Relaxed surfaces of Cs3BiO (Cm)

Miller indices refer to the conventional cell with roughly a = 11.1 Å, b = 19.6 Å, c = 6.5 Å, beta = 123.5°. A slab's termination, or an adsorbate's site, needn't be the most stable one. Unless it was free, the lattice is the bulk crystal's, which may come from another functional.

A (20-1) slab (6 Bi, 18 Cs and 6 O atoms), relaxed in r2SCAN+rVV10 with the first 12 atoms held:
30
Lattice="11.4229 0 0 -5.7114 9.8495 0 0 0 25.9231" pbc="T T F"
Cs -1.546 3.372 11.947
Cs 4.166 6.478 11.947
Cs 4.085 0 12.431
Cs 6.098 3.546 13.492
Cs 0.386 6.303 13.492
Cs 0.036 0 13.84
Cs 2.346 3.043 14.638
Cs -3.365 6.807 14.638
Cs 7.695 0 14.989
O 5.019 1.533 15.138
O -0.692 8.316 15.138
O 2.321 0 15.288
Cs -1.44 3.605 8.265
Cs 4.271 6.245 8.265
Cs 3.685 0 8.596
Cs 11.325 0 9.305
Cs 6.192 2.902 9.268
Cs 0.481 6.948 9.268
O 8.8 1.569 9.806
O 3.088 8.28 9.806
O 6.068 0 10.053
Bi 2.188 3.319 10.291
Bi -3.523 6.531 10.291
Bi 7.963 0 10.845
Bi -1.604 3.267 15.697
Bi 4.107 6.583 15.697
Bi 4.159 0 16.208
Cs 6.126 3.552 17.338
Cs 0.415 6.297 17.338
Cs 0.12 0 17.551

A (20-1) slab (12 Bi, 36 Cs and 12 O atoms), relaxed in r2SCAN+rVV10 with the first 18 atoms held:
60
Lattice="11.3857 0 0 0.0746 19.7634 0 0 0 26.984" pbc="T T F"
Bi 9.356 3.008 11.691
Bi 9.349 9.614 11.691
Bi 3.7 12.89 11.691
Bi 3.694 19.496 11.691
Bi 3.648 6.29 11.953
Bi 9.378 16.172 11.953
Cs 5.601 2.936 13.008
Cs 11.152 6.319 13.008
Cs 11.331 12.818 13.008
Cs 5.497 16.201 13.008
Cs 5.589 9.639 13.492
Cs 11.32 19.521 13.492
Cs 7.647 6.118 14.553
Cs 1.512 9.676 14.553
Cs 1.992 16 14.553
Cs 7.242 19.558 14.553
Cs 1.89 3.26 14.901
Cs 7.62 13.142 14.901
Cs 9.428 16.24 8.392
Cs 5.727 2.793 9.321
Cs 5.206 16.181 9.315
Cs 10.927 6.32 9.365
Cs 0.1 12.532 9.363
Cs 0.067 0.136 9.705
Cs 5.768 9.952 9.659
Cs 2.012 9.273 10.444
Cs 1.955 3.346 10.528
Cs 7.083 6.365 10.47
Cs 1.541 16.226 10.58
Cs 7.631 19.289 10.571
Cs 7.606 13.11 10.666
O 10.273 14.674 10.84
O 7.639 16.201 10.832
O 4.586 4.787 10.897
O 1.873 6.35 10.899
O 10.274 17.715 10.937
O 4.591 7.924 11.138
Cs 9.045 9.66 15.819
O 0.687 1.101 15.949
Cs 9.6 2.834 15.934
Cs 3.797 12.654 15.869
Cs 3.464 19.539 15.967
O 6.44 8.051 16.282
O 3.744 9.609 16.303
O 0.789 17.824 16.313
O 9.465 19.411 16.295
O 6.447 11.192 16.423
Cs 9.497 16.405 16.353
Bi 5.774 3.054 16.675
Cs 3.729 6.407 16.741
Bi 11.211 6.539 16.676
Bi 11.233 12.942 16.78
Bi 5.606 16.175 16.777
Bi 11.321 19.484 17.208
Bi 5.532 9.579 17.325
Cs 7.727 6.169 18.407
Cs 1.475 9.754 18.419
Cs 1.969 15.999 18.427
Cs 7.292 19.564 18.415
Cs 7.516 13.027 18.639

A (11-1) slab (6 Bi, 18 Cs and 6 O atoms), relaxed in r2SCAN+rVV10 with the first 12 atoms held:
30
Lattice="9.2821 0 0 -4.5941 10.3758 0 0 0 27.3877" pbc="T T F"
Cs -2.224 9.324 11.484
Cs 4.722 2.046 11.809
Cs -0.009 2.354 11.926
Cs 2.459 5.085 13.004
Bi -2.358 5.394 12.965
Cs 0.201 8.364 14.384
Cs 4.625 8.352 14.419
Bi 2.236 1.217 15.019
Cs 7.053 1.442 15.234
O 2.514 6.377 15.504
Cs 4.585 4.277 16
Cs 0.034 4.594 16.089
Cs 4.519 10.327 7.884
Cs 4.856 0.248 8.233
Cs 7.48 3.5 8.935
Bi 2.217 2.944 8.975
Cs 4.542 6.018 9.368
O 3.014 8.332 9.522
Cs 0.536 6.678 9.639
O 7.207 0.973 9.92
O 0.489 9.367 10.977
Bi 2.526 9.61 11.04
O 2.532 9.292 16.5
Bi 2.388 7.387 17.291
O 0.36 7.324 17.494
Cs 0.008 10.251 17.943
Cs 9.152 0.236 18.264
Bi 6.775 3.064 18.906
Cs -1.528 6.602 19.381
Cs 3.22 3.717 19.865

A (13-1) slab (9 Bi, 27 Cs and 9 O atoms), relaxed in r2SCAN+rVV10 with the first 19 atoms held:
45
Lattice="9.2821 0 0 -4.5002 13.8854 0 0 0 30.1479" pbc="T T F"
Cs 4.91 9.469 12.701
Cs 0.085 0.309 12.818
Cs 0.179 9.692 12.943
Cs 4.816 0.553 13.04
Cs 0.125 4.662 13.222
Cs 4.983 4.688 13.196
O 7.296 2.411 13.312
Cs 2.647 11.655 15.126
Bi 2.424 7.295 15.204
Bi -2.171 11.949 15.23
Bi 7.187 2.538 15.359
O 7.296 4.586 15.474
Cs -2.041 7.4 15.497
O 5.167 2.325 15.574
Cs 2.464 2.242 15.657
Cs 4.816 4.87 17.33
Cs 4.773 9.595 17.447
Cs 0.085 5.093 17.572
Cs 0.222 9.839 17.668
Cs 0.394 4.661 7.89
Cs 4.521 0.316 8.1
Cs 5.212 5.318 8.322
Cs -0.003 9.178 8.358
Cs 4.918 9.572 8.751
O -1.353 6.502 9.097
Cs 7.313 2.194 10.517
Bi 2.618 2.768 10.491
O -1.905 9.256 10.542
Bi 2.326 11.899 10.524
O 5.198 7.101 10.566
Bi -2.053 7.224 10.884
Cs -1.925 12.073 10.948
Cs 2.495 6.844 11.112
Cs 4.904 0.079 17.785
O 2.646 11.704 17.942
Cs -4.334 13.755 18.118
Bi 2.375 2.67 19.594
Bi 6.949 7.128 19.613
Bi 2.457 11.914 20.005
O 7.016 0.09 20.06
O 0.417 11.732 20.142
Cs 7.874 2.749 20.697
Cs 3.323 6.149 20.894
Cs -1.572 10.308 21.387
Cs 4.546 0.364 21.651

A (10-1) slab (12 Bi, 36 Cs and 12 O atoms), relaxed in r2SCAN+rVV10 with the first 17 atoms held:
60
Lattice="9.2821 0 0 0 19.699 0 0 0 29.4828" pbc="T T F"
O 2.514 8.316 13.103
O 2.514 11.383 13.103
Cs 4.585 6.478 14.234
Cs 0.034 6.807 14.22
Cs 0.034 12.892 14.22
Cs 4.585 13.221 14.234
Bi 2.236 3.265 14.265
Bi 2.236 16.434 14.265
Cs 7.053 3.546 14.399
Cs 7.053 16.153 14.399
Bi 2.405 9.85 14.466
Cs 4.795 0 14.678
Cs 9.219 0 14.715
O 0.385 9.85 14.768
Cs 6.965 9.85 14.885
O 7.108 1.533 16.366
O 7.108 18.166 16.366
Cs 7.214 0 7.843
Cs 7.105 9.85 8.484
O 7.321 1.554 10.129
O 7.321 18.145 10.129
Cs 9.025 3.693 10.411
Cs 9.025 16.006 10.411
Cs 4.865 2.968 10.686
Cs 4.865 16.731 10.686
Bi 6.833 6.805 11.065
Bi 6.833 12.894 11.065
Cs 2.55 6.33 11.175
Cs 4.364 9.85 11.248
Cs 2.55 13.369 11.175
O 5.053 0 11.52
Bi 7.098 0 11.459
Cs 0.11 9.85 11.672
Cs 2.331 0 11.754
Cs 9.261 3.363 17.348
Cs 9.261 16.336 17.348
Cs 4.546 3 17.479
Cs 4.546 16.699 17.479
Bi 6.8 6.439 17.599
Bi 6.8 13.26 17.599
Bi 6.888 0 17.72
O 4.856 0 17.766
Cs 2.414 6.389 17.771
Cs 2.414 13.31 17.771
Cs 0.095 9.85 18.055
Cs 2.221 0 18.482
Cs 4.867 9.85 18.507
O 2.503 8.281 19.802
O 2.503 11.418 19.802
Cs 7.342 3.069 20.693
Bi 1.948 3.352 20.652
Bi 1.948 16.347 20.652
Cs 7.342 16.63 20.693
Cs 9.078 7.015 20.9
Cs 9.078 12.684 20.9
O 0.196 9.85 21.043
Cs 4.258 6.369 21.132
Bi 2.218 9.85 21.128
Cs 4.258 13.33 21.132
Cs 2.367 0 22.591

A (22-1) slab (9 Bi, 27 Cs and 9 O atoms), relaxed in r2SCAN+rVV10 with the first 18 atoms held:
45
Lattice="11.4229 0 0 -1.9073 11.1859 0 0 0 30.3133" pbc="T T F"
O 8.823 1.306 12.583
Bi 6.048 10.641 12.786
Cs 6.15 2.872 12.859
Cs 4.191 6.286 13.395
Bi 2.22 2.454 14.104
Cs 2.177 9.911 14.142
Cs 0.439 6.186 14.643
Cs 9.877 1.924 15.314
Cs 9.551 9.243 15.383
Bi 7.931 5.377 15.677
O 3.112 7.278 15.798
Cs 5.787 8.699 16.394
O 0.414 8.557 16.657
Cs 6.098 1.345 16.757
Cs 4.166 4.658 16.786
O 3.112 9.979 17.252
Cs 2.346 0.359 17.527
Bi 2.244 8.128 17.455
Cs 10.11 5.38 8.202
Cs 8.313 8.784 8.928
Cs 7.778 1.342 9.658
Bi 6.562 5.126 9.702
Cs 4.325 8.537 9.878
Cs 2.69 4.578 10.12
Cs 3.743 0.428 10.722
Bi 0.392 7.848 10.93
O 6.944 9.819 11.125
Cs 0.053 0.197 11.666
O 4.261 11.048 11.866
Cs 9.911 3.97 12.22
Cs 8.102 7.317 12.341
Cs 0.25 3.751 18.166
Bi 9.816 0.094 18.668
Cs 9.188 7.424 18.955
Cs 7.909 3.711 19.398
Cs 4.338 10.628 20.116
Bi 3.862 2.636 20.247
O -0.665 4.582 20.677
Cs 1.889 6.047 20.976
Cs -0.313 10.032 21.077
O 8.063 5.922 21.272
O -0.573 7.446 21.518
Cs 0.002 2.165 21.772
Bi 9.89 5.756 22.159
Cs 5.838 5.072 22.553

A (130) slab (6 Bi, 18 Cs and 6 O atoms), relaxed in r2SCAN+rVV10 with the first 12 atoms held:
30
Lattice="6.5255 0 0 3.0624 17.0536 0 0 0 26.9333" pbc="T T F"
Cs 2.61 2.129 12.027
O 1.458 5.011 12.217
Cs 6.303 7.601 12.171
Cs 2.477 13.22 12.419
Cs 5.884 15.454 13.383
Cs 3.176 9.551 13.55
Cs 6.017 3.781 13.812
Cs 5.889 0.071 14.779
Cs 2.559 5.653 14.924
Cs 6.196 11.566 14.976
O 3.02 11.755 15.11
O 7.85 14.359 15.074
Cs 3.396 1.948 8.294
Cs 2.565 13.148 8.719
Cs 2.002 9.262 8.874
Cs 5.773 15.255 9.387
Cs 6.454 4.309 9.602
O 3.177 4.124 9.803
O 1.514 6.818 9.873
Bi 9.067 17.034 10.585
Bi 5.742 11.537 10.705
Bi 2.895 5.792 10.959
Bi 2.669 1.897 16.046
Bi 5.885 7.346 16.305
Bi 2.72 13.43 16.266
O 7.86 12.661 17.525
Cs 2.263 9.996 17.621
Cs 6.269 15.092 17.685
Cs 5.972 3.113 17.866
Cs 2.844 6.069 18.533
